Relaxed structures from a DFT study of the aqueous equilibrium [Co(H2O)6]²⁺ + CH3O3S⁻ ⇌ [Co(CH3O3S)(H2O)5]⁺ + H2O; ligand, in any protonation state: methanesulfonate

They can include metastable forms and fragments. Learned potentials proposed many of the starting structures.

A dissolved species (1 C, 1 Co, 13 H, 8 O and 1 S atoms, charge +1, quartet), relaxed in B3LYP-D4 in a continuum of water:
24
pbc="F F F"
Co -0.15 0.915 0.472
O 0.284 -0.595 -0.948
S 0.108 -2.052 -0.681
C 0.689 -2.878 -2.13
O -1.311 -2.384 -0.509
O 0.94 -2.48 0.45
H 0.082 -2.547 -2.982
H 1.745 -2.616 -2.276
H 0.575 -3.958 -1.968
O -1.951 -0.101 0.978
O 0.847 -0.161 2.011
O -1.191 1.97 -1.039
O 1.647 1.909 -0.063
O -0.501 2.464 1.876
H -2.051 -0.302 1.922
H -1.998 -0.969 0.517
H 1.688 0.228 2.3
H 1.062 -1.06 1.676
H -0.749 2.771 -1.367
H -1.394 1.443 -1.829
H 1.868 2.696 0.462
H 1.714 2.186 -0.991
H -1.089 2.237 2.616
H -0.863 3.283 1.501

A dissolved species (1 C, 1 Co, 11 H, 7 O and 1 S atoms, charge +1, quartet), relaxed in B3LYP-D4 in a continuum of water:
21
pbc="F F F"
Co 0.5 -0.105 -0.594
O -0.661 -1.331 0.814
S -0.446 -0.423 1.979
C -2.008 0.29 2.392
O 0.423 0.672 1.456
O 0.079 -1.084 3.158
H -1.848 1.009 3.206
H -2.674 -0.52 2.717
H -2.406 0.79 1.501
O -1.089 1.233 -0.987
O 0.072 -1.072 -2.402
O 1.896 1.23 -1.393
O 2.05 -1.515 -0.321
H -1.113 1.603 -1.885
H 2.291 -1.781 0.581
H -0.094 -2.027 -2.352
H 1.57 2.121 -1.6
H 2.889 -1.315 -0.767
H 2.388 0.938 -2.179
H -0.651 -0.704 -2.936
H -1.169 1.992 -0.388

A dissolved species (1 C, 1 Co, 13 H, 8 O and 1 S atoms, charge +1, quartet), relaxed in B3LYP-D4 in a continuum of water:
24
pbc="F F F"
Co -0.075 0.895 -0.56
O -0.071 -2.73 -0.397
S 0.152 -1.968 0.839
C -0.579 -2.867 2.171
O -0.565 -0.66 0.792
O 1.574 -1.775 1.146
H -0.077 -3.841 2.234
H -0.431 -2.294 3.096
H -1.648 -2.994 1.957
O 1.993 0.683 -0.098
O -2.151 1.052 -0.964
O -0.399 2.367 0.94
O 0.159 -0.535 -2.119
O 0.392 2.47 -1.888
H 0.391 2.853 1.23
H 1.314 2.498 -2.191
H 1.018 -0.508 -2.569
H -2.531 0.301 -1.448
H 2.38 1.403 0.424
H -2.428 1.843 -1.453
H 0.199 3.364 -1.561
H 0.073 -1.448 -1.765
H -0.804 2.025 1.754
H 2.114 -0.137 0.431

A dissolved species (1 C, 1 Co, 13 H, 8 O and 1 S atoms, charge +1, quartet), relaxed in B3LYP-D4 in a continuum of water:
24
pbc="F F F"
Co -0.005 0.915 -0.506
O -0.125 -2.705 -0.392
S 0.114 -1.971 0.858
C -0.66 -2.864 2.17
O -0.555 -0.638 0.826
O 1.539 -1.834 1.18
H -0.503 -2.309 3.104
H -1.73 -2.953 1.943
H -0.19 -3.855 2.223
O 2.05 0.616 -0.05
O -2.073 1.149 -0.92
O -0.285 2.382 1.006
O 0.167 -0.502 -2.084
O 0.588 2.526 -1.747
H 0.508 2.887 1.251
H -0.102 3.174 -1.966
H 1.026 -0.5 -2.537
H -2.447 0.474 -1.509
H 2.471 1.319 0.47
H -2.337 2.002 -1.302
H 0.989 2.278 -2.597
H 0.053 -1.414 -1.736
H -0.637 2.033 1.841
H 2.144 -0.21 0.476

A dissolved species with 12 outer waters (1 C, 1 Co, 37 H, 20 O and 1 S atoms, charge +1, quartet), relaxed in B3LYP-D4 in a continuum of water:
60
pbc="F F F"
Co 0.361 -0.341 0.642
O 1.183 -1.793 -0.767
S 1.467 -3.224 -0.458
C 2.098 -3.921 -1.952
O 0.216 -3.935 -0.135
O 2.484 -3.361 0.582
H 1.335 -3.811 -2.734
H 3.015 -3.383 -2.225
H 2.31 -4.982 -1.763
O -1.089 -1.831 1.197
O 1.569 -1.188 2.202
O -0.97 0.434 -0.763
O 1.946 0.906 0.059
O -0.27 1.102 2.085
H -1.177 -1.91 2.185
H -0.826 -2.711 0.86
H 2.019 -0.527 2.769
H 2.224 -1.842 1.894
H -0.799 1.364 -1.069
H -1.178 -0.1 -1.572
H 2.215 1.667 0.625
H 1.965 1.23 -0.874
H -1.176 0.963 2.458
H -0.258 2.028 1.714
O 1.161 -0.733 -3.37
H 0.182 -0.792 -3.437
H 1.328 -1.143 -2.497
O 1.967 1.135 3.653
H 1.89 1.23 4.614
H 1.048 1.177 3.294
O -1.564 -1.062 -2.942
H -2.348 -0.801 -3.447
H -1.749 -1.973 -2.592
O -2.029 4.232 -3.318
H -2.092 5.185 -3.145
H -2.944 3.915 -3.261
O -3.384 -0.399 0.533
H -2.805 0.181 0.001
H -2.762 -1.131 0.734
O 1.871 1.729 -2.558
H 2.661 2.048 -3.019
H 1.628 0.858 -2.975
O -1.965 -3.53 -1.88
H -2.758 -3.524 -1.322
H -1.225 -3.707 -1.26
O -2.771 0.565 3.014
H -3.36 1.226 3.407
H -3.172 0.299 2.147
O 2.649 2.967 1.748
H 2.58 2.427 2.571
H 3.546 3.333 1.732
O -0.012 3.581 1.092
H 0.953 3.589 1.257
H -0.108 3.437 0.12
O -0.357 2.93 -1.554
H -0.945 3.402 -2.189
H 0.456 2.671 -2.045
O -1.521 -1.746 3.852
H -2.007 -0.896 3.752
H -0.707 -1.518 4.327
